Relaxed crystal structures

CaAlO(BO3) (Ccc2), relaxed in r2SCAN+rVV10:
{"group": "Ccc2", "cell": {"a": 8.216, "b": 15.196, "c": 5.74}, "sites": [["Ca", "8d", 0.1431, 0.0926, 0], ["Al", "8d", 0.0147, 0.2932, 0.2716], ["B", "8d", 0.2371, 0.3897, 0.5356], ["O", "8d", 0.0316, 0.2323, 0.018], ["O", "8d", 0.1307, 0.0578, 0.5661], ["O", "8d", 0.1496, 0.3671, 0.7324], ["O", "8d", 0.1901, 0.3603, 0.3175]]}

Mg3TiO2(BO3)2 (Pmc21), relaxed in r2SCAN+rVV10:
{"group": "Pmc2_1", "cell": {"a": 3.081, "b": 9.369, "c": 9.267}, "sites": [["Mg", "2a", 0, 0.0696, 0], ["Mg", "2a", 0, 0.321, 0.4745], ["Mg", "2b", 0.5, 0.4355, 0.2052], ["Ti", "2b", 0.5, 0.1836, 0.7093], ["B", "2a", 0, 0.3803, 0.9307], ["B", "2b", 0.5, 0.1215, 0.2731], ["O", "2a", 0, 0.1296, 0.602], ["O", "2a", 0, 0.2458, 0.8583], ["O", "2a", 0, 0.3825, 0.0753], ["O", "2a", 0, 0.4974, 0.35], ["O", "2b", 0.5, 0.0069, 0.8525], ["O", "2b", 0.5, 0.1118, 0.1278], ["O", "2b", 0.5, 0.2507, 0.3432], ["O", "2b", 0.5, 0.3559, 0.6248]]}
